Relaxed structures: P21/m ZrSe3(001) on Fd-3m Si(100)

3 cells of ZrSe3(001) on 4 of Si(100), with [100] along [001]; the film is strained by +0.2% and −3.7% in the plane and +1.9% along its normal. The learned potential PET-MAD placed the film on the substrate, for up to three pairs of terminations. DFT then relaxed up to 6 Å on each side of the interface, with the rest of the substrate held and the rest of the film rigid, and the same atoms of each slab alone.

The interface (8 H, 54 Se, 68 Si and 18 Zr atoms), relaxed in r2SCAN+rVV10:
148
Lattice="3.8403 3.8403 0 -7.6806 7.6806 0 0 0 64" pbc="T T F"
H -1.918 5.5 6.669
H 1.923 5.5 6.669
H -5.758 9.34 6.669
H -1.918 9.34 6.669
H -1.926 3.691 7.819
H 1.915 3.691 7.819
H -5.766 7.531 7.819
H -1.926 7.531 7.819
Si -1.921 2.223 8.043
Si 1.92 2.223 8.043
Si -5.761 6.063 8.043
Si -1.921 6.063 8.043
Si -0.001 1.896 9.334
Si -3.842 5.736 9.334
Si -0.001 5.736 9.334
Si -3.842 9.576 9.334
Si 0 3.818 10.69
Si -3.84 7.658 10.69
Si 0 7.658 10.69
Si -3.84 11.498 10.69
Si -1.921 3.842 12.046
Si 1.92 3.842 12.046
Si -5.761 7.683 12.046
Si -1.921 7.683 12.046
Si -1.92 1.92 13.401
Si 1.92 1.92 13.401
Si -5.76 5.76 13.401
Si -1.92 5.76 13.401
Si 0 1.92 14.759
Si -3.84 5.76 14.759
Si 0 5.76 14.759
Si -3.84 9.601 14.759
Si 0 0 16.116
Si -3.84 3.84 16.116
Si 0 3.84 16.116
Si -3.84 7.681 16.116
Si -1.92 3.84 17.474
Si 1.92 3.84 17.474
Si -5.76 7.681 17.474
Si -1.92 7.681 17.474
Si -1.92 1.92 18.832
Si 1.92 1.92 18.832
Si -5.76 5.76 18.832
Si -1.92 5.76 18.832
Si 0 1.92 20.19
Si -3.84 5.76 20.19
Si 0 5.76 20.19
Si -3.84 9.601 20.19
Si 0 0 21.547
Si -3.84 3.84 21.547
Si 0 3.84 21.547
Si -3.84 7.681 21.547
Si -1.92 3.84 22.905
Si 1.92 3.84 22.905
Si -5.76 7.681 22.905
Si -1.92 7.681 22.905
Si -1.92 1.92 24.263
Si 1.92 1.92 24.263
Si -5.76 5.76 24.263
Si -1.92 5.76 24.263
Si 0.014 5.741 25.574
Si -3.855 9.619 25.573
Si 0 1.918 25.696
Si -3.84 5.76 25.657
Si 0.022 3.915 27.023
Si 0.059 7.608 26.954
Si -3.9 7.752 26.954
Si -3.862 11.443 27.024
Si -1.92 7.679 28.198
Si -1.89 3.85 28.404
Si 1.92 3.84 28.443
Si -5.79 7.669 28.405
Si -5.02 5.663 29.426
Si -2.661 5.854 29.426
Si -1.231 1.933 29.609
Si 1.233 1.906 29.61
Se -0.127 4.315 31.615
Se -3.712 11.044 31.615
Se -4.868 4.876 31.685
Se -2.811 6.642 31.685
Se -1.998 2.367 31.772
Se -5.681 9.151 31.772
Zr -0.54 6.419 33.24
Zr -3.299 8.941 33.24
Zr 1.921 3.839 33.275
Se -2.536 4.49 34.248
Se -5.145 7.027 34.248
Se 0 1.918 34.312
Se -1.92 7.679 35.246
Se 0.638 5.14 35.305
Se -4.476 10.219 35.305
Zr -1.28 3.198 36.276
Zr -3.84 5.758 36.276
Zr -6.4 8.318 36.276
Se 0.801 2.81 37.931
Se -1.759 5.37 37.931
Se -4.319 7.93 37.931
Se -0.776 1.058 37.983
Se -3.336 3.618 37.983
Se -5.896 6.178 37.983
Se 0.534 5.112 41.238
Se -2.027 7.672 41.238
Se -4.587 10.232 41.238
Se -1.031 3.351 41.291
Se -3.591 5.911 41.291
Se -6.152 8.471 41.291
Zr 1.05 2.966 42.95
Zr -1.51 5.526 42.95
Zr -4.071 8.086 42.95
Se -0.874 1.043 43.898
Se -3.434 3.603 43.898
Se -5.994 6.164 43.898
Se -0.232 4.247 44.97
Se -2.792 6.807 44.97
Se -5.352 9.367 44.97
Zr -2.155 2.323 45.921
Zr -4.715 4.883 45.921
Zr -7.275 7.444 45.921
Se -0.074 1.935 47.577
Se 2.19 4.023 47.629
Se -2.634 4.495 47.577
Se -0.37 6.584 47.629
Se -5.194 7.056 47.577
Se -2.931 9.144 47.629
Se -1.906 2.476 50.937
Se -0.341 4.237 50.884
Se -4.466 5.037 50.937
Se -2.901 6.797 50.884
Se -7.026 7.597 50.937
Se -5.461 9.358 50.884
Zr 0.175 2.091 52.596
Zr -2.385 4.651 52.596
Zr -4.945 7.212 52.596
Se 2.091 4.01 53.549
Se -0.47 6.57 53.549
Se -3.03 9.13 53.549
Se -1.109 3.37 54.605
Se -3.669 5.93 54.605
Se -6.229 8.49 54.605
Zr 0.804 5.286 55.569
Zr -1.756 7.846 55.569
Zr -4.317 10.406 55.569
Se -0.928 1.01 57.228
Se -3.489 3.57 57.228
Se -6.049 6.13 57.228
Se 1.27 3.174 57.257
Se -1.291 5.734 57.257
Se -3.851 8.294 57.257

The strained slab of P21/m ZrSe3(001) alone (54 Se and 18 Zr atoms), relaxed in r2SCAN+rVV10:
72
Lattice="3.8403 3.8403 0 -7.6806 7.6806 0 0 0 40.32" pbc="T T F"
Se -0.191 4.289 7.364
Se 1.476 5.954 7.361
Se -2.746 6.854 7.356
Se -1.08 8.519 7.369
Se -5.305 9.416 7.353
Se -3.638 11.081 7.372
Zr 1.924 3.843 9.032
Zr -0.637 6.403 9.032
Zr -3.197 8.963 9.032
Se 0.003 1.922 9.983
Se -2.557 4.482 9.983
Se -5.117 7.042 9.983
Se 0.645 5.123 11.055
Se -1.916 7.683 11.055
Se -4.476 10.243 11.055
Zr -1.277 3.201 12.003
Zr -3.837 5.761 12.003
Zr -6.397 8.322 12.003
Se -0.773 1.061 13.711
Se 0.804 2.813 13.659
Se -3.333 3.621 13.711
Se -1.756 5.373 13.659
Se -5.893 6.181 13.711
Se -4.317 7.933 13.659
Se -1.028 3.354 17.019
Se 0.536 5.115 16.966
Se -3.588 5.914 17.019
Se -2.024 7.675 16.966
Se -6.149 8.475 17.019
Se -4.584 10.235 16.966
Zr 1.053 2.969 18.678
Zr -1.507 5.529 18.678
Zr -4.068 8.089 18.678
Se -0.871 1.046 19.625
Se -3.431 3.607 19.625
Se -5.991 6.167 19.625
Se -0.229 4.25 20.698
Se -2.789 6.81 20.698
Se -5.349 9.37 20.698
Zr -2.152 2.326 21.649
Zr -4.712 4.887 21.649
Zr -7.272 7.447 21.649
Se -0.071 1.938 23.305
Se -2.631 4.499 23.305
Se -5.191 7.059 23.305
Se 2.193 4.027 23.357
Se -0.368 6.587 23.357
Se -2.928 9.147 23.357
Se -0.338 4.24 26.611
Se -2.898 6.801 26.611
Se -5.458 9.361 26.611
Se -1.903 2.48 26.665
Se -4.463 5.04 26.665
Se -7.023 7.6 26.665
Zr 0.178 2.094 28.324
Zr -2.382 4.654 28.324
Zr -4.942 7.215 28.324
Se 2.093 4.013 29.276
Se -0.467 6.573 29.276
Se -3.027 9.134 29.276
Se -1.106 3.373 30.333
Se -3.666 5.933 30.333
Se -6.227 8.493 30.333
Zr 0.807 5.289 31.297
Zr -1.754 7.85 31.297
Zr -4.314 10.41 31.297
Se -0.925 1.013 32.956
Se 1.272 3.177 32.984
Se -3.486 3.573 32.956
Se -1.288 5.737 32.984
Se -6.046 6.133 32.956
Se -3.848 8.297 32.984
